Relaxed crystal structures

Zr2AuC (P63/mmc), relaxed in r2SCAN:
{"group": "P6_3/mmc", "cell": {"a": 3.346, "c": 14.02}, "sites": [["Zr", "4f", "1/3", "2/3", 0.5921], ["Au", "2c", "1/3", "2/3", 0.25], ["C", "2a", 0, 0, 0]]}

Zr36CoAu17C18 (Amm2), relaxed in r2SCAN:
{"group": "Amm2", "cell": {"a": 14, "b": 10.03, "c": 17.372}, "sites": [["Zr", "4c", 0.1556, 0, 0], ["Zr", "4c", 0.157, 0, 0.3328], ["Zr", "4c", 0.1612, 0, 0.6647], ["Zr", "4c", 0.3397, 0, 0.8888], ["Zr", "4c", 0.342, 0, 0.222], ["Zr", "4c", 0.3452, 0, 0.5546], ["Zr", "8f", 0.1558, 0.1671, 0.8323], ["Zr", "8f", 0.1572, 0.1633, 0.501], ["Zr", "8f", 0.1578, 0.1671, 0.1664], ["Zr", "8f", 0.3411, 0.1661, 0.0548], ["Zr", "8f", 0.3407, 0.1672, 0.3886], ["Zr", "8f", 0.3426, 0.1673, 0.7226], ["Co", "2a", 0, 0, 0.5654], ["Au", "2a", 0, 0, 0.2205], ["Au", "2a", 0, 0, 0.8884], ["Au", "2b", 0.5, 0, 0.3339], ["Au", "2b", 0.5, 0, 0.6687], ["Au", "2b", 0.5, 0, 0.9982], ["Au", "4d", 0, 0.1586, 0.7138], ["Au", "4d", 0, 0.163, 0.3921], ["Au", "4d", 0, 0.1756, 0.0566], ["Au", "4e", 0.5, 0.1646, 0.8351], ["Au", "4e", 0.5, 0.1656, 0.1653], ["Au", "4e", 0.5, 0.1721, 0.4976], ["C", "4c", 0.249, 0, 0.1107], ["C", "4c", 0.2492, 0, 0.7778], ["C", "4c", 0.2504, 0, 0.4442], ["C", "8f", 0.2475, 0.1668, 0.944], ["C", "8f", 0.2491, 0.1666, 0.2775], ["C", "8f", 0.2525, 0.167, 0.6106]]}

Zr36Au17C18P (P-6m2), relaxed in r2SCAN:
{"group": "P-6m2", "cell": {"a": 10.082, "c": 13.864}, "sites": [["P", "1a", 0, 0, 0], ["Au", "6l", 0.3532, 0.0113, 0], ["Au", "1c", "1/3", "2/3", 0], ["Au", "1e", "2/3", "1/3", 0], ["Zr", "6n", 0.1111, 0.8889, 0.1494], ["Zr", "6n", 0.4437, 0.5563, 0.1588], ["Zr", "6n", 0.7756, 0.2244, 0.1602], ["C", "6n", 0.2221, 0.7779, 0.2482], ["C", "6n", 0.5555, 0.4445, 0.2531], ["C", "6n", 0.8895, 0.1105, 0.2433], ["Zr", "2g", 0, 0, 0.3348], ["Zr", "2h", "1/3", "2/3", 0.3436], ["Zr", "2i", "2/3", "1/3", 0.3478], ["Zr", "12o", 0.3296, -0.0019, 0.3409], ["Au", "3k", 0.1057, 0.8943, 0.5], ["Au", "3k", 0.4467, 0.5533, 0.5], ["Au", "3k", 0.784, 0.216, 0.5]]}

Zr36Au17C18P (P-6m2), relaxed in PBEsol:
{"group": "P-6m2", "cell": {"a": 9.942, "c": 13.844}, "sites": [["P", "1a", 0, 0, 0], ["Au", "6l", 0.3529, 0.0126, 0], ["Au", "1c", "1/3", "2/3", 0], ["Au", "1e", "2/3", "1/3", 0], ["Zr", "6n", 0.1111, 0.8889, 0.15], ["Zr", "6n", 0.4439, 0.5561, 0.1586], ["Zr", "6n", 0.7758, 0.2242, 0.1605], ["C", "6n", 0.2221, 0.7779, 0.2481], ["C", "6n", 0.5554, 0.4446, 0.2529], ["C", "6n", 0.8893, 0.1107, 0.2441], ["Zr", "2g", 0, 0, 0.335], ["Zr", "2h", "1/3", "2/3", 0.3426], ["Zr", "2i", "2/3", "1/3", 0.3475], ["Zr", "12o", 0.3297, -0.0019, 0.3407], ["Au", "3k", 0.1059, 0.8941, 0.5], ["Au", "3k", 0.4466, 0.5534, 0.5], ["Au", "3k", 0.7843, 0.2157, 0.5]]}

Zr36OsAu17C18 (P-6m2), relaxed in r2SCAN:
{"group": "P-6m2", "cell": {"a": 10.037, "c": 13.963}, "sites": [["Os", "1a", 0, 0, 0], ["Au", "6l", 0.3275, -0.0044, 0], ["Au", "1c", "1/3", "2/3", 0], ["Au", "1e", "2/3", "1/3", 0], ["Zr", "6n", 0.1079, 0.8921, 0.1545], ["Zr", "6n", 0.4441, 0.5559, 0.1568], ["Zr", "6n", 0.7778, 0.2222, 0.1562], ["C", "6n", 0.2223, 0.7777, 0.249], ["C", "6n", 0.5556, 0.4444, 0.2482], ["C", "6n", 0.889, 0.111, 0.2501], ["Zr", "2g", 0, 0, 0.344], ["Zr", "2h", "1/3", "2/3", 0.342], ["Zr", "2i", "2/3", "1/3", 0.3412], ["Zr", "12o", 0.333, -0.0002, 0.3405], ["Au", "3k", 0.1139, 0.8861, 0.5], ["Au", "3k", 0.4456, 0.5544, 0.5], ["Au", "3k", 0.7777, 0.2223, 0.5]]}

Zr36Au17BC18 (P-6m2), relaxed in r2SCAN:
{"group": "P-6m2", "cell": {"a": 10.062, "c": 13.862}, "sites": [["B", "1a", 0, 0, 0], ["Au", "6l", 0.3417, 0.0077, 0], ["Au", "1c", "1/3", "2/3", 0], ["Au", "1e", "2/3", "1/3", 0], ["Zr", "6n", 0.1083, 0.8917, 0.1491], ["Zr", "6n", 0.4439, 0.5561, 0.1565], ["Zr", "6n", 0.7762, 0.2238, 0.1587], ["C", "6n", 0.2221, 0.7779, 0.2468], ["C", "6n", 0.5555, 0.4445, 0.2509], ["C", "6n", 0.8894, 0.1106, 0.245], ["Zr", "2g", 0, 0, 0.3378], ["Zr", "2h", "1/3", "2/3", 0.342], ["Zr", "2i", "2/3", "1/3", 0.3464], ["Zr", "12o", 0.3303, -0.0019, 0.34], ["Au", "3k", 0.1087, 0.8913, 0.5], ["Au", "3k", 0.4462, 0.5538, 0.5], ["Au", "3k", 0.7832, 0.2168, 0.5]]}

Zr36Au17C18S (P-6m2), relaxed in r2SCAN:
{"group": "P-6m2", "cell": {"a": 10.081, "c": 13.856}, "sites": [["S", "1a", 0, 0, 0], ["Au", "6l", 0.3572, 0.0146, 0], ["Au", "1c", "1/3", "2/3", 0], ["Au", "1e", "2/3", "1/3", 0], ["Zr", "6n", 0.1122, 0.8878, 0.149], ["Zr", "6n", 0.4439, 0.5561, 0.1587], ["Zr", "6n", 0.7755, 0.2245, 0.1608], ["C", "6n", 0.2216, 0.7784, 0.2476], ["C", "6n", 0.5555, 0.4445, 0.254], ["C", "6n", 0.8896, 0.1104, 0.2426], ["Zr", "2g", 0, 0, 0.3334], ["Zr", "2h", "1/3", "2/3", 0.3427], ["Zr", "2i", "2/3", "1/3", 0.3483], ["Zr", "12o", 0.3293, -0.0023, 0.3411], ["Au", "3k", 0.1048, 0.8952, 0.5], ["Au", "3k", 0.4455, 0.5545, 0.5], ["Au", "3k", 0.7849, 0.2151, 0.5]]}

Zr36Au17C17PS (Cm), relaxed in r2SCAN:
{"group": "Cm", "cell": {"a": 17.533, "b": 10.134, "c": 13.858, "beta": 90.02}, "sites": [["P", "2a", 0.9976, 0, 0.9987], ["Au", "4b", 0.1716, 0.1784, 0.0006], ["Au", "4b", 0.8246, 0.1597, -0.0022], ["Au", "4b", 0.0037, 0.3433, -0.0007], ["Au", "2a", 0.3309, 0, 0.001], ["Au", "2a", 0.6706, 0, -0.0005], ["Zr", "2a", 0.103, 0, 0.1426], ["Zr", "4b", 0.9435, 0.1656, 0.1507], ["Zr", "2a", 0.4443, 0, 0.1567], ["Zr", "4b", 0.2819, 0.1796, 0.155], ["Zr", "2a", 0.7767, 0, 0.1623], ["Zr", "4b", 0.6119, 0.162, 0.1578], ["S", "2a", 0.2212, 0, 0.2497], ["C", "4b", 0.8887, 0.3331, 0.2482], ["C", "2a", 0.5554, 0, 0.2486], ["C", "4b", 0.7222, 0.1669, 0.2536], ["C", "2a", 0.8894, 0, 0.2469], ["C", "4b", 0.5553, 0.3336, 0.2425], ["Zr", "2a", -0.0006, 0, 0.3349], ["Zr", "2a", 0.3427, 0, 0.3484], ["Zr", "2a", 0.6652, 0, 0.3454], ["Zr", "4b", 0.1604, 0.1781, 0.3463], ["Zr", "4b", 0.8364, 0.1648, 0.3435], ["Zr", "4b", 0.9996, 0.3319, 0.338], ["Au", "2a", 0.107, 0, 0.4997], ["Au", "4b", 0.952, 0.1635, 0.5002], ["Au", "2a", 0.4529, 0, 0.5015], ["Au", "4b", 0.2761, 0.167, 0.4993], ["Au", "2a", 0.7794, 0, 0.5005], ["Au", "4b", 0.6054, 0.1666, 0.502], ["Zr", "2a", 0.1114, 0, 0.8491], ["Zr", "4b", 0.9437, 0.1657, 0.8489], ["Zr", "2a", 0.4433, 0, 0.8434], ["Zr", "4b", 0.278, 0.1672, 0.8398], ["Zr", "2a", 0.7765, 0, 0.8363], ["Zr", "4b", 0.6128, 0.164, 0.842], ["C", "2a", 0.2221, 0, 0.7507], ["C", "4b", 0.8886, 0.3332, 0.752], ["C", "2a", 0.5556, 0, 0.7522], ["C", "4b", 0.7223, 0.1675, 0.7462], ["C", "2a", 0.8896, 0, 0.7526], ["C", "4b", 0.5556, 0.3344, 0.7573], ["Zr", "2a", 0.0001, 0, 0.664], ["Zr", "2a", 0.3343, 0, 0.6572], ["Zr", "2a", 0.6651, 0, 0.6549], ["Zr", "4b", 0.165, 0.1652, 0.659], ["Zr", "4b", 0.8357, 0.1674, 0.6564], ["Zr", "4b", 0.9994, 0.332, 0.6625]]}

Zr36Au16C18PS (Pm), relaxed in r2SCAN:
{"group": "Pm", "cell": {"a": 10.096, "b": 13.775, "c": 10.1, "beta": 120.01}, "sites": [["P", "1a", 0.9906, 0, 0.0027], ["S", "1a", 0.3376, 0, 0.0005], ["Au", "1a", 0.6849, 0, 0.0214], ["Au", "1a", 0.9914, 0, 0.3397], ["Au", "1a", 0.3364, 0, 0.3499], ["Au", "1a", 0.69, 0, 0.342], ["Au", "1a", 0.9854, 0, 0.6365], ["Au", "1a", 0.3205, 0, 0.6423], ["Au", "1a", 0.6561, 0, 0.6452], ["Zr", "2c", 0.1081, 0.1512, 0.2233], ["Zr", "2c", 0.4491, 0.1494, 0.2259], ["Zr", "2c", 0.7808, 0.1629, 0.2283], ["Zr", "2c", 0.1098, 0.1606, 0.5526], ["Zr", "2c", 0.4451, 0.1602, 0.5574], ["Zr", "2c", 0.7761, 0.1605, 0.5535], ["Zr", "2c", 0.1098, 0.1437, 0.8895], ["Zr", "2c", 0.4444, 0.1487, 0.8883], ["Zr", "2c", 0.778, 0.1512, 0.8878], ["C", "2c", 0.2219, 0.2371, 0.1103], ["C", "2c", 0.5538, 0.2444, 0.1104], ["C", "2c", 0.889, 0.2467, 0.1102], ["C", "2c", 0.2219, 0.251, 0.4446], ["C", "2c", 0.5553, 0.2497, 0.4439], ["C", "2c", 0.8892, 0.2559, 0.4453], ["C", "2c", 0.2232, 0.242, 0.7794], ["C", "2c", 0.5555, 0.2456, 0.7795], ["C", "2c", 0.8899, 0.2432, 0.7792], ["Zr", "2c", 0.002, 0.3347, -0.0001], ["Zr", "2c", 0.3316, 0.3327, 0.0003], ["Zr", "2c", 0.6641, 0.3396, -0.0036], ["Zr", "2c", 0.0034, 0.346, 0.3324], ["Zr", "2c", 0.3314, 0.3384, 0.3292], ["Zr", "2c", 0.6613, 0.3455, 0.3323], ["Zr", "2c", 0.0037, 0.3398, 0.6742], ["Zr", "2c", 0.3354, 0.3417, 0.6713], ["Zr", "2c", 0.6682, 0.342, 0.6705], ["Au", "1b", 0.1142, 0.5, 0.2096], ["Au", "1b", 0.4283, 0.5, 0.2077], ["Au", "1b", 0.7718, 0.5, 0.2127], ["Au", "1b", 0.1132, 0.5, 0.5652], ["Au", "1b", 0.4408, 0.5, 0.5485], ["Au", "1b", 0.7846, 0.5, 0.5643], ["Au", "1b", 0.1172, 0.5, 0.898], ["Au", "1b", 0.4402, 0.5, 0.8995], ["Au", "1b", 0.7895, 0.5, 0.8984]]}

Zr36Au16SiC18P (Pm), relaxed in r2SCAN:
{"group": "Pm", "cell": {"a": 10.07, "b": 13.862, "c": 10.085, "beta": 120.01}, "sites": [["P", "1a", 1.0061, 0, 0.0005], ["Si", "1a", 0.3881, 0, 0.0323], ["Au", "1a", 0.6482, 0, 0.0135], ["Au", "1a", 0.9797, 0, 0.3409], ["Au", "1a", 0.3541, 0, 0.3333], ["Au", "1a", 0.6615, 0, 0.329], ["Au", "1a", 0.9858, 0, 0.6411], ["Au", "1a", 0.3281, 0, 0.6722], ["Au", "1a", 0.6588, 0, 0.6448], ["Zr", "2c", 0.1109, 0.148, 0.2234], ["Zr", "2c", 0.4489, 0.1625, 0.224], ["Zr", "2c", 0.7761, 0.1615, 0.2247], ["Zr", "2c", 0.1123, 0.159, 0.5561], ["Zr", "2c", 0.4442, 0.1563, 0.5571], ["Zr", "2c", 0.7761, 0.1599, 0.551], ["Zr", "2c", 0.1137, 0.1468, 0.8903], ["Zr", "2c", 0.4434, 0.1603, 0.8887], ["Zr", "2c", 0.7786, 0.1469, 0.8909], ["C", "2c", 0.2208, 0.2421, 0.1102], ["C", "2c", 0.5556, 0.2543, 0.111], ["C", "2c", 0.8899, 0.2429, 0.1109], ["C", "2c", 0.2226, 0.2469, 0.4448], ["C", "2c", 0.5566, 0.2516, 0.4468], ["C", "2c", 0.8891, 0.2536, 0.4444], ["C", "2c", 0.2218, 0.2474, 0.7783], ["C", "2c", 0.5569, 0.2461, 0.7779], ["C", "2c", 0.8907, 0.2407, 0.7801], ["Zr", "2c", 0.0002, 0.3331, -0.0001], ["Zr", "2c", 0.3288, 0.3416, -0.002], ["Zr", "2c", 0.6692, 0.3406, -0.0026], ["Zr", "2c", 0.0032, 0.3417, 0.3322], ["Zr", "2c", 0.3305, 0.3399, 0.3335], ["Zr", "2c", 0.6673, 0.3483, 0.335], ["Zr", "2c", 0.002, 0.3398, 0.6717], ["Zr", "2c", 0.3348, 0.3427, 0.6668], ["Zr", "2c", 0.6695, 0.3385, 0.6716], ["Au", "1b", 0.1076, 0.5, 0.2093], ["Au", "1b", 0.4307, 0.5, 0.2167], ["Au", "1b", 0.7816, 0.5, 0.214], ["Au", "1b", 0.1082, 0.5, 0.5567], ["Au", "1b", 0.4493, 0.5, 0.554], ["Au", "1b", 0.784, 0.5, 0.5707], ["Au", "1b", 0.1034, 0.5, 0.8926], ["Au", "1b", 0.4467, 0.5, 0.8923], ["Au", "1b", 0.7882, 0.5, 0.8922]]}

Zr24Au10C12PS (P21/m), relaxed in r2SCAN:
{"group": "P2_1/m", "cell": {"a": 10.167, "b": 13.619, "c": 11.639, "beta": 90}, "sites": [["P", "2e", 0.5766, 0.25, 0.7936], ["S", "2e", 0.9217, 0.25, 0.7915], ["Au", "2e", 0.2534, 0.25, 0.8229], ["Au", "2e", 0.7489, 0.25, 0.0675], ["Au", "2e", 0.1025, 0.25, 0.0616], ["Au", "2e", 0.3995, 0.25, 0.0623], ["Au", "2e", 0.576, 0.25, 0.2744], ["Au", "2e", 0.9254, 0.25, 0.2731], ["Au", "2e", 0.2489, 0.25, 0.2808], ["Au", "2e", 0.75, 0.25, 0.491], ["Au", "2e", 0.091, 0.25, 0.5055], ["Au", "2e", 0.4095, 0.25, 0.5027], ["Zr", "4f", 0.5767, 0.1033, 0.9612], ["Zr", "4f", 0.9234, 0.1029, 0.9636], ["Zr", "4f", 0.25, 0.084, 0.9704], ["Zr", "4f", 0.7499, 0.0819, 0.2146], ["Zr", "4f", 0.0847, 0.0771, 0.2113], ["Zr", "4f", 0.4155, 0.0779, 0.2116], ["Zr", "4f", 0.5807, 0.0887, 0.4499], ["Zr", "4f", 0.9198, 0.0892, 0.4499], ["Zr", "4f", 0.2496, 0.0838, 0.4502], ["Zr", "4f", 0.7487, 0.1128, 0.7057], ["Zr", "4f", 0.0839, 0.1075, 0.704], ["Zr", "4f", 0.4174, 0.1078, 0.7032], ["C", "4f", 0.5823, -0.0082, 0.1262], ["C", "4f", 0.9177, -0.0085, 0.1256], ["C", "4f", 0.2501, -0.0202, 0.127], ["C", "4f", 0.7507, -0.0102, 0.3755], ["C", "4f", 0.0824, -0.0148, 0.3749], ["C", "4f", 0.4168, -0.0144, 0.3749]]}

Zr24Au10C12AsP (P21/m), relaxed in r2SCAN:
{"group": "P2_1/m", "cell": {"a": 10.164, "b": 13.689, "c": 11.644, "beta": 89.99}, "sites": [["P", "2e", 0.5766, 0.25, 0.7941], ["As", "2e", 0.9251, 0.25, 0.7957], ["Au", "2e", 0.2474, 0.25, 0.8187], ["Au", "2e", 0.7508, 0.25, 0.0667], ["Au", "2e", 0.0999, 0.25, 0.0609], ["Au", "2e", 0.3981, 0.25, 0.0613], ["Au", "2e", 0.5759, 0.25, 0.2756], ["Au", "2e", 0.9238, 0.25, 0.2755], ["Au", "2e", 0.2499, 0.25, 0.2812], ["Au", "2e", 0.7496, 0.25, 0.4955], ["Au", "2e", 0.0909, 0.25, 0.5069], ["Au", "2e", 0.4096, 0.25, 0.5061], ["Zr", "4f", 0.5772, 0.1026, 0.9614], ["Zr", "4f", 0.9226, 0.1005, 0.963], ["Zr", "4f", 0.2507, 0.0851, 0.969], ["Zr", "4f", 0.7495, 0.0826, 0.2144], ["Zr", "4f", 0.0848, 0.0791, 0.2113], ["Zr", "4f", 0.4161, 0.0788, 0.2111], ["Zr", "4f", 0.5808, 0.0891, 0.4505], ["Zr", "4f", 0.9193, 0.0897, 0.4511], ["Zr", "4f", 0.2502, 0.0845, 0.4508], ["Zr", "4f", 0.7484, 0.1107, 0.7065], ["Zr", "4f", 0.0836, 0.1047, 0.7029], ["Zr", "4f", 0.4177, 0.1072, 0.7041], ["C", "4f", 0.5825, -0.0079, 0.1262], ["C", "4f", 0.9173, -0.0074, 0.1265], ["C", "4f", 0.2502, -0.0178, 0.1264], ["C", "4f", 0.7495, -0.0089, 0.3761], ["C", "4f", 0.083, -0.0129, 0.3751], ["C", "4f", 0.4175, -0.0133, 0.375]]}

Zr32Au14C16PS (P21/m), relaxed in r2SCAN:
{"group": "P2_1/m", "cell": {"a": 13.506, "b": 13.695, "c": 13.471, "beta": 120.09}, "sites": [["P", "2e", 0.6978, 0.25, 0.662], ["S", "2e", 0.9631, 0.25, 0.6625], ["Au", "2e", 0.2249, 0.25, 0.6653], ["Au", "2e", 0.4405, 0.25, 0.6626], ["Au", "2e", 0.7072, 0.25, 0.9428], ["Au", "2e", 0.977, 0.25, 0.9541], ["Au", "2e", 0.2366, 0.25, 0.9428], ["Au", "2e", 0.4628, 0.25, 0.9254], ["Au", "2e", 0.7079, 0.25, 0.1624], ["Au", "2e", 0.963, 0.25, 0.1686], ["Au", "2e", 0.2064, 0.25, 0.1673], ["Au", "2e", 0.4544, 0.25, 0.1633], ["Au", "2e", 0.6868, 0.25, 0.3728], ["Au", "2e", 0.9514, 0.25, 0.3793], ["Au", "2e", 0.1986, 0.25, 0.3986], ["Au", "2e", 0.4279, 0.25, 0.3797], ["Zr", "4f", 0.7897, 0.1103, 0.8332], ["Zr", "4f", 0.0448, 0.1093, 0.8351], ["Zr", "4f", 0.2947, 0.0964, 0.8349], ["Zr", "4f", 0.5399, 0.0968, 0.8344], ["Zr", "4f", 0.8001, 0.0856, 0.0913], ["Zr", "4f", 0.0474, 0.0801, 0.0945], ["Zr", "4f", 0.2912, 0.0849, 0.0909], ["Zr", "4f", 0.5432, 0.0908, 0.087], ["Zr", "4f", 0.7952, 0.0877, 0.3308], ["Zr", "4f", 0.0446, 0.076, 0.3333], ["Zr", "4f", 0.2882, 0.0768, 0.3332], ["Zr", "4f", 0.5358, 0.0877, 0.3309], ["Zr", "4f", 0.7888, 0.1119, 0.579], ["Zr", "4f", 0.0399, 0.1023, 0.5758], ["Zr", "4f", 0.2864, 0.0869, 0.5734], ["Zr", "4f", 0.5372, 0.1023, 0.5763], ["C", "4f", 0.1242, 0.0004, -0.0007], ["C", "4f", 0.3745, -0.0004, 0.0001], ["C", "4f", 0.1238, -0.0083, 0.4999], ["C", "4f", 0.3751, -0.0085, 0.4995], ["C", "4f", 0.1257, -0.0226, 0.2515], ["C", "4f", 0.3748, -0.0144, 0.2518], ["C", "4f", 0.6251, -0.0034, 0.2506], ["C", "4f", 0.8769, -0.0149, 0.2516]]}

Zr32Au14C16PS (Amm2), relaxed in r2SCAN:
{"group": "Amm2", "cell": {"a": 13.698, "b": 13.473, "c": 23.366}, "sites": [["P", "2a", 0, 0, 0.1321], ["P", "2a", 0, 0, 0.8663], ["Au", "2a", 0, 0, 0.3768], ["Au", "2a", 0, 0, 0.6286], ["S", "4d", 0, 0.1323, -0.0004], ["Au", "4d", 0, 0.1409, 0.2546], ["Au", "4d", 0, 0.1075, 0.5083], ["Au", "4d", 0, 0.1183, 0.7402], ["Au", "4d", 0, 0.2778, 0.1305], ["Au", "4d", 0, 0.2625, 0.8685], ["Zr", "4c", 0.1492, 0, 0.2097], ["Zr", "4c", 0.1622, 0, 0.4572], ["Zr", "4c", 0.1688, 0, 0.706], ["Zr", "4c", 0.1351, 0, 0.9566], ["Zr", "8f", 0.1395, 0.1266, 0.0849], ["Zr", "8f", 0.1617, 0.1219, 0.3329], ["Zr", "8f", 0.1652, 0.1201, 0.5839], ["Zr", "8f", 0.1494, 0.1248, 0.8311], ["Zr", "8f", 0.1612, 0.252, 0.2096], ["Zr", "8f", 0.1465, 0.2454, 0.4589], ["C", "4c", 0.2259, 0, 0.0419], ["C", "4c", 0.2533, 0, 0.2915], ["C", "4c", 0.2593, 0, 0.5411], ["C", "4c", 0.248, 0, 0.7925], ["C", "8f", 0.2322, 0.125, 0.917], ["C", "8f", 0.2411, 0.1239, 0.1665], ["C", "8f", 0.2505, 0.1254, 0.4166], ["C", "8f", 0.2598, 0.1256, 0.6666], ["C", "8f", 0.2409, 0.249, 0.041], ["C", "8f", 0.2511, 0.2497, 0.2917], ["Zr", "4c", 0.3286, 0, 0.1228], ["Zr", "4c", 0.3495, 0, 0.3746], ["Zr", "4c", 0.3549, 0, 0.6232], ["Zr", "4c", 0.3301, 0, 0.8784], ["Zr", "8f", 0.3256, 0.121, 0], ["Zr", "8f", 0.345, 0.1222, 0.2484], ["Zr", "8f", 0.3441, 0.1311, 0.4979], ["Zr", "8f", 0.3467, 0.128, 0.7537], ["Zr", "8f", 0.3391, 0.2417, 0.123], ["Zr", "8f", 0.337, 0.2458, 0.8771], ["Au", "2b", 0.5, 0, 0.1952], ["Au", "2b", 0.5, 0, 0.4632], ["Au", "2b", 0.5, 0, 0.7133], ["Au", "2b", 0.5, 0, 0.9607], ["Au", "4e", 0.5, 0.1134, 0.0762], ["Au", "4e", 0.5, 0.1399, 0.334], ["Au", "4e", 0.5, 0.1423, 0.5807], ["Au", "4e", 0.5, 0.1161, 0.8426], ["Au", "4e", 0.5, 0.2485, 0.2032], ["Au", "4e", 0.5, 0.2711, 0.46]]}
